Relaxed structures from a DFT study of Ge on N's site in GaN (P63mc)

They can include metastable forms, forms that only their symmetry keeps from distorting, and reference structures, such as a clean host or a free molecule. Many lattices were held, and may come from another functional. Learned potentials proposed many of the starting structures, and made any amorphous part.

A supercell with the defect (78 Ga, 1 Ge and 77 N atoms, charge -1), relaxed in r2SCAN:
156
Lattice="11.1438 -2.7574 5.1846 -1.592 -8.2721 10.3692 6.3679 -5.5148 -10.3692" pbc="T T T"
N 7.955 -6.436 -8.416
Ga 6.35 -7.355 -7.803
N 9.572 -7.364 -5.851
N 6.354 -7.349 -5.862
N 4.755 -4.611 -5.86
N 12.729 -7.339 -5.795
Ga 7.963 -6.463 -5.264
Ga 6.378 -9.168 -5.184
Ga 9.552 -9.187 -5.173
Ga 4.778 -6.433 -5.188
Ga 11.134 -6.427 -5.174
N 7.96 -6.502 -3.351
N 6.307 -3.646 -3.352
N 15.904 -9.2 -3.256
N 6.37 -9.191 -3.235
N 9.556 -9.198 -3.226
N 12.733 -9.19 -3.237
N 4.784 -6.429 -3.233
N 11.129 -6.427 -3.221
N 3.175 -3.676 -3.238
Ga 7.96 -4.596 -2.879
Ga 4.78 -10.102 -2.592
Ga 7.96 -10.107 -2.593
Ga 11.148 -10.116 -2.595
Ga 14.32 -10.115 -2.596
Ga 12.72 -7.351 -2.589
Ga 15.899 -7.367 -2.617
Ga 6.385 -7.344 -2.592
Ga 9.531 -7.35 -2.586
Ga 4.783 -4.584 -2.594
Ge 7.963 -4.595 -0.659
N 6.355 -12.87 -0.635
N 11.176 -10.15 -0.645
N 4.746 -10.146 -0.643
N 7.954 -10.121 -0.639
N 14.33 -10.111 -0.641
N 6.313 -7.454 -0.643
N 9.601 -7.461 -0.637
N 3.182 -7.351 -0.638
N 12.732 -7.356 -0.636
N 4.655 -4.587 -0.642
N 11.271 -4.586 -0.636
N 3.163 -1.832 -0.636
Ga 4.758 -11.965 0.005
Ga 11.161 -11.973 -0.007
Ga 7.944 -11.946 -0.002
Ga 14.33 -11.949 -0.002
Ga 9.586 -9.26 0
Ga 6.334 -9.25 -0.003
Ga 12.74 -9.193 -0.003
Ga 4.789 -6.424 -0.002
Ga 11.126 -6.427 -0.003
Ga 14.325 -6.437 -0.006
Ga 3.107 -3.675 0.001
Ga 1.579 -0.917 0.004
Ga 7.957 -6.677 0.094
Ga 6.156 -3.562 0.095
N 9.542 -14.696 1.947
N 11.152 -11.957 1.945
N 7.957 -11.946 1.949
N 3.181 -9.188 1.943
N 6.359 -9.206 1.945
N 4.764 -11.956 1.953
N 14.331 -11.945 1.953
N 9.567 -9.212 1.952
N 12.74 -9.196 1.952
N 7.955 -6.514 2.049
N 1.593 -6.432 1.953
N 4.777 -6.434 1.96
N 11.135 -6.434 1.958
N 3.161 -3.681 1.954
N 6.299 -3.642 2.051
N 9.613 -3.644 2.053
Ga 7.955 -4.601 2.516
Ga 6.364 -12.868 2.577
Ga 9.556 -12.865 2.575
Ga 12.741 -12.871 2.588
Ga 4.768 -10.11 2.576
Ga 7.96 -10.101 2.575
Ga 11.154 -10.123 2.594
Ga 14.337 -10.105 2.594
Ga 3.182 -7.353 2.589
Ga 6.343 -7.379 2.629
Ga 9.568 -7.379 2.624
Ga 12.73 -7.355 2.584
Ga 1.579 -4.596 2.601
Ga 4.743 -4.603 2.629
Ga 11.173 -4.605 2.624
Ga 3.187 -1.843 2.577
Ga 6.355 -1.812 2.628
N 6.371 -12.864 4.524
N 9.571 -12.876 4.516
N 12.734 -12.867 4.541
N 1.645 -10.114 4.542
N 4.789 -10.094 4.515
N 7.966 -10.088 4.516
N 11.144 -10.117 4.546
N 3.189 -7.351 4.545
N 12.686 -7.363 4.537
N 7.946 -4.604 4.513
N 14.31 -15.623 4.57
N 6.35 -7.368 4.575
N 9.546 -7.364 4.57
N 1.595 -4.586 4.55
N 4.763 -4.607 4.575
N 11.143 -4.607 4.571
Ga 4.743 -11.935 5.105
Ga 7.991 -11.929 5.109
Ga 12.725 -14.697 5.197
Ga 11.146 -11.952 5.187
Ga 14.323 -11.946 5.177
Ga 3.211 -9.187 5.189
Ga 6.375 -9.206 5.197
Ga 9.555 -9.198 5.195
Ga 12.734 -9.194 5.183
Ga 1.608 -6.423 5.188
Ga 4.772 -6.441 5.205
Ga 7.948 -6.434 5.171
Ga 11.123 -6.444 5.197
Ga 6.368 -3.68 5.17
Ga 9.53 -3.69 5.157
N 8.022 -11.917 7.021
N 12.722 -14.701 7.143
N 11.153 -11.947 7.136
N 3.189 -9.186 7.137
N 6.374 -9.213 7.148
N 9.559 -9.19 7.142
N 1.595 -6.431 7.139
N 7.953 -6.438 7.133
N 11.137 -6.439 7.141
N 4.779 -6.445 7.152
Ga 9.543 -12.854 7.783
Ga 12.739 -12.865 7.778
Ga 1.604 -10.114 7.779
Ga 4.775 -10.132 7.782
Ga 7.971 -10.132 7.786
Ga 11.147 -10.111 7.779
Ga 0.004 -7.35 7.779
Ga 3.183 -7.353 7.781
Ga 6.372 -7.372 7.782
Ga 9.545 -7.352 7.776
N 11.171 -10.097 9.735
N 4.713 -10.019 9.73
N 8.036 -10.019 9.736
N 6.382 -7.371 9.734
N 3.166 -7.32 9.729
N 9.572 -7.312 9.727
Ga 11.224 -11.939 10.377
Ga 6.375 -9.222 10.37
Ga 3.143 -9.142 10.368
Ga 9.6 -9.133 10.376
Ga 8.176 -11.833 10.467
N 11.163 -11.945 12.332
N 6.367 -9.198 12.331
N 9.563 -9.179 12.33
Ga 7.969 -10.086 12.994
